Relaxed structures from a DFT study of gaseous ZnEt2(thf); name: diethyl(tetrahydrofuran)zinc

They can include metastable forms and fragments. An ion may have rearranged or come apart. Learned potentials proposed many of the starting structures.

The neutral form of ZnEt2(thf) (8 C, 18 H, 1 O and 1 Zn atoms, singlet), relaxed in ωB97X-D3(BJ):
28
pbc="F F F"
Zn -1.049 0.281 -1.279
C 0.364 2.778 -2.023
C -0.975 2.24 -1.495
H 1.208 2.501 -1.368
H 0.375 3.88 -2.116
H 0.6 2.371 -3.021
H -1.214 2.724 -0.528
H -1.79 2.553 -2.172
C -2.058 -2.138 0.074
C -1.617 -1.609 -1.301
H -2.926 -1.58 0.466
H -2.35 -3.205 0.052
H -1.261 -2.044 0.832
H -0.803 -2.242 -1.7
H -2.448 -1.728 -2.019
C 1.415 -1.307 1.868
C 0.814 0.044 2.302
C 1.091 0.934 1.095
O 0.909 0.059 -0.021
C 1.502 -1.2 0.33
H 0.79 -2.154 2.186
H 2.415 -1.455 2.302
H -0.273 -0.044 2.452
H 1.256 0.435 3.23
H 0.401 1.78 0.976
H 2.129 1.316 1.099
H 0.946 -1.982 -0.203
H 2.549 -1.208 -0.018

The cation of ZnEt2(thf) (8 C, 18 H, 1 O and 1 Zn atoms, charge +1, doublet), relaxed in ωB97X-D3(BJ):
28
pbc="F F F"
Zn -0.586 -0.733 -0.186
C -2.289 -2.76 1.116
C -1.241 -2.579 0.022
H -3.19 -2.153 0.934
H -2.619 -3.811 1.166
H -1.9 -2.498 2.113
H -1.631 -2.866 -0.969
H -0.341 -3.188 0.212
C -2.104 0.98 1.715
C -2.193 0.732 0.242
H -1.141 1.417 2.025
H -2.299 0.071 2.304
H -2.887 1.711 1.999
H -3.057 0.164 -0.126
H -1.85 1.525 -0.44
C 3.137 0.833 -1.492
C 2.619 2.062 -0.738
C 1.124 1.799 -0.655
O 1.016 0.338 -0.587
C 2.308 -0.293 -0.898
H 2.944 0.926 -2.572
H 4.213 0.664 -1.35
H 2.837 3.007 -1.254
H 3.058 2.114 0.271
H 0.642 2.214 0.241
H 0.587 2.13 -1.557
H 2.726 -0.675 0.046
H 2.115 -1.129 -1.585

The anion of ZnEt2(thf) (8 C, 18 H, 1 O and 1 Zn atoms, charge -1, doublet), relaxed in ωB97X-D3(BJ):
28
pbc="F F F"
Zn -1.588 -1.07 -0.038
C -3.254 1.303 -1.051
C -2.31 0.172 -1.476
H -4.127 0.905 -0.505
H -3.639 1.904 -1.9
H -2.761 2.008 -0.357
H -1.454 0.59 -2.045
H -2.834 -0.494 -2.192
C 0.438 -2.932 1.344
C -0.034 -2.379 -0.005
H -0.392 -3.415 1.887
H 0.805 -2.131 2.01
H 1.256 -3.677 1.258
H -0.369 -3.22 -0.647
H 0.82 -1.929 -0.55
C 0.634 1.801 0.216
C 1.232 0.988 1.383
C 2.544 0.42 0.802
O 2.765 1.089 -0.441
C 1.467 1.338 -0.978
H 0.775 2.882 0.376
H -0.44 1.613 0.074
H 1.415 1.623 2.264
H 0.554 0.18 1.695
H 2.453 -0.668 0.629
H 3.426 0.6 1.436
H 1.045 0.411 -1.411
H 1.569 2.088 -1.776

The neutral form of ZnEt(thf) (6 C, 13 H, 1 O and 1 Zn atoms, doublet), relaxed in ωB97X-D3(BJ):
21
pbc="F F F"
Zn -1.171 -0.683 -1.813
C -2.462 1.432 -0.129
C -2.644 -0.019 -0.588
H -2.423 2.128 -0.984
H -1.525 1.577 0.437
H -3.284 1.775 0.527
H -3.596 -0.13 -1.135
H -2.705 -0.703 0.278
C 2.368 0.091 -0.256
C 1.465 0.455 0.948
C 0.48 -0.72 1.037
O 0.484 -1.313 -0.267
C 1.849 -1.283 -0.697
H 3.435 0.057 0.006
H 2.246 0.822 -1.069
H 0.93 1.398 0.765
H 2.033 0.573 1.883
H 0.817 -1.475 1.77
H -0.553 -0.432 1.271
H 1.861 -1.447 -1.783
H 2.397 -2.104 -0.2

The cation of ZnEt(thf) (6 C, 13 H, 1 O and 1 Zn atoms, charge +1, singlet), relaxed in ωB97X-D3(BJ):
21
pbc="F F F"
Zn -1.252 -0.204 -0.305
C -3.742 1.276 -0.688
C -3.136 -0.133 -0.718
H -3.27 1.948 -1.421
H -3.656 1.746 0.304
H -4.814 1.228 -0.933
H -3.249 -0.6 -1.709
H -3.632 -0.802 0.004
C 2.935 -0.574 -0.144
C 2.635 -0.172 1.304
C 1.163 -0.515 1.453
O 0.608 -0.28 0.103
C 1.693 -0.118 -0.889
H 3.059 -1.665 -0.231
H 3.84 -0.094 -0.54
H 2.797 0.906 1.454
H 3.25 -0.716 2.035
H 0.993 -1.575 1.695
H 0.614 0.128 2.154
H 1.726 0.947 -1.163
H 1.436 -0.73 -1.765

The anion of ZnEt(thf) (6 C, 13 H, 1 O and 1 Zn atoms, charge -1, singlet), relaxed in ωB97X-D3(BJ):
21
pbc="F F F"
Zn -1.194 2.126 -1.944
C -2.67 0.525 0.296
C -1.977 0.282 -1.05
H -3.475 1.279 0.199
H -1.971 0.936 1.05
H -3.137 -0.37 0.761
H -2.708 -0.116 -1.784
H -1.196 -0.499 -0.948
C 1.854 0.148 -0.636
C 1.231 0.694 0.668
C 0.868 -0.576 1.451
O 1.727 -1.6 0.949
C 1.779 -1.375 -0.458
H 2.899 0.478 -0.742
H 1.302 0.491 -1.525
H 0.348 1.318 0.465
H 1.956 1.305 1.226
H 1.037 -0.499 2.536
H -0.188 -0.854 1.274
H 0.864 -1.777 -0.933
H 2.651 -1.918 -0.855
